Relaxed crystal structures

Sr5(BO3)3Cl (C2221), relaxed in PBE0:
{"group": "C222_1", "cell": {"a": 9.998, "b": 14.267, "c": 7.424}, "sites": [["Sr", "4a", 0.2387, 0, 0], ["Sr", "4b", 0, 0.3653, 0.25], ["Sr", "4b", 0, 0.6371, 0.25], ["Sr", "8c", 0.133, 0.1288, 0.5644], ["B", "4a", 0.6296, 0, 0], ["B", "8c", 0.1977, 0.2122, 0.9711], ["O", "4a", 0.4908, 0, 0], ["O", "8c", 0.1187, 0.1471, 0.8867], ["O", "8c", 0.1464, 0.2993, 0.012], ["O", "8c", 0.1697, 0.3088, 0.5105], ["O", "8c", 0.1954, 0.4986, 0.1621], ["Cl", "4b", 0, 0.0526, 0.25]]}

Ca5(BO3)3Br (C2221), relaxed in PBE0:
{"group": "C222_1", "cell": {"a": 9.595, "b": 13.666, "c": 7.163}, "sites": [["Ca", "4a", 0.2423, 0, 0], ["Ca", "4b", 0, 0.3671, 0.25], ["Ca", "4b", 0, 0.6342, 0.25], ["Ca", "8c", 0.1359, 0.131, 0.5785], ["B", "4a", 0.6299, 0, 0], ["B", "8c", 0.1981, 0.2136, 0.9748], ["O", "4a", 0.4855, 0, 0], ["O", "8c", 0.1178, 0.1454, 0.8856], ["O", "8c", 0.1451, 0.3048, 0.0138], ["O", "8c", 0.1645, 0.3079, 0.5193], ["O", "8c", 0.1964, 0.4946, 0.1686], ["Br", "4b", 0, 0.0667, 0.25]]}

Sr5(BO3)3I (C2221), relaxed in PBE0:
{"group": "C222_1", "cell": {"a": 10.096, "b": 14.084, "c": 7.851}, "sites": [["Sr", "4a", 0.2452, 0, 0], ["Sr", "4b", 0, 0.3626, 0.25], ["Sr", "4b", 0, 0.6345, 0.25], ["Sr", "8c", 0.144, 0.1335, 0.5848], ["B", "4a", 0.6218, 0, 0], ["B", "8c", 0.1917, 0.2107, 0.9742], ["O", "4a", 0.4846, 0, 0], ["O", "8c", 0.1182, 0.1471, 0.8814], ["O", "8c", 0.1389, 0.2981, 0.0139], ["O", "8c", 0.1792, 0.3125, 0.521], ["O", "8c", 0.185, 0.495, 0.1553], ["I", "4b", 0, 0.0764, 0.25]]}

Ba5(BO3)3I (C2221), relaxed in PBE0:
{"group": "C222_1", "cell": {"a": 10.596, "b": 14.708, "c": 8.345}, "sites": [["Ba", "4a", 0.2438, 0, 0], ["Ba", "4b", 0, 0.3584, 0.25], ["Ba", "4b", 0, 0.6371, 0.25], ["Ba", "8c", 0.1464, 0.1336, 0.5809], ["B", "4a", 0.6175, 0, 0], ["B", "8c", 0.189, 0.2093, 0.9707], ["O", "4a", 0.4863, 0, 0], ["O", "8c", 0.1202, 0.149, 0.8795], ["O", "8c", 0.1364, 0.2919, 0.0122], ["O", "8c", 0.1877, 0.3124, 0.5149], ["O", "8c", 0.1785, 0.4967, 0.146], ["I", "4b", 0, 0.0732, 0.25]]}

Ba5(BO3)3Br (C2221), relaxed in PBE0:
{"group": "C222_1", "cell": {"a": 10.514, "b": 14.881, "c": 8.061}, "sites": [["Ba", "4a", 0.2411, 0, 0], ["Ba", "4b", 0, 0.3613, 0.25], ["Ba", "4b", 0, 0.6387, 0.25], ["Ba", "8c", 0.1393, 0.1319, 0.5675], ["B", "4a", 0.6231, 0, 0], ["B", "8c", 0.1926, 0.2092, 0.9702], ["O", "4a", 0.4908, 0, 0], ["O", "8c", 0.1209, 0.1487, 0.8813], ["O", "8c", 0.1408, 0.2914, 0.0126], ["O", "8c", 0.1824, 0.3118, 0.5122], ["O", "8c", 0.1854, 0.4982, 0.1503], ["Br", "4b", 0, 0.0564, 0.25]]}

Sr5(BO3)3Br (C2221), relaxed in PBE0:
{"group": "C222_1", "cell": {"a": 10.034, "b": 14.206, "c": 7.579}, "sites": [["Sr", "4a", 0.2419, 0, 0], ["Sr", "4b", 0, 0.3646, 0.25], ["Sr", "4b", 0, 0.6361, 0.25], ["Sr", "8c", 0.1374, 0.1311, 0.5726], ["B", "4a", 0.6268, 0, 0], ["B", "8c", 0.1951, 0.2113, 0.9727], ["O", "4a", 0.4885, 0, 0], ["O", "8c", 0.1182, 0.1467, 0.8847], ["O", "8c", 0.1432, 0.2984, 0.0129], ["O", "8c", 0.1735, 0.3106, 0.5151], ["O", "8c", 0.1914, 0.4968, 0.1597], ["Br", "4b", 0, 0.0615, 0.25]]}

Ca5(BO3)3Cl (C2221), relaxed in PBE0:
{"group": "C222_1", "cell": {"a": 9.567, "b": 13.712, "c": 7.004}, "sites": [["Ca", "4a", 0.238, 0, 0], ["Ca", "4b", 0, 0.3672, 0.25], ["Ca", "4b", 0, 0.6348, 0.25], ["Ca", "8c", 0.1314, 0.1285, 0.5701], ["B", "4a", 0.6329, 0, 0], ["B", "8c", 0.2007, 0.2146, 0.9726], ["O", "4a", 0.488, 0, 0], ["O", "8c", 0.1182, 0.1454, 0.8887], ["O", "8c", 0.1483, 0.3058, 0.0118], ["O", "8c", 0.1603, 0.3056, 0.5128], ["O", "8c", 0.2009, 0.4966, 0.1711], ["Cl", "4b", 0, 0.0578, 0.25]]}

Ba5(BO3)3Cl (C2221), relaxed in PBE0:
{"group": "C222_1", "cell": {"a": 10.468, "b": 14.95, "c": 7.907}, "sites": [["Ba", "4a", 0.2388, 0, 0], ["Ba", "4b", 0, 0.3627, 0.25], ["Ba", "4b", 0, 0.64, 0.25], ["Ba", "8c", 0.1349, 0.1299, 0.559], ["B", "4a", 0.6262, 0, 0], ["B", "8c", 0.1951, 0.2096, 0.9692], ["O", "4a", 0.4934, 0, 0], ["O", "8c", 0.1216, 0.1489, 0.8822], ["O", "8c", 0.1439, 0.2917, 0.0125], ["O", "8c", 0.1789, 0.3109, 0.5094], ["O", "8c", 0.1895, 0.4996, 0.1526], ["Cl", "4b", 0, 0.0477, 0.25]]}
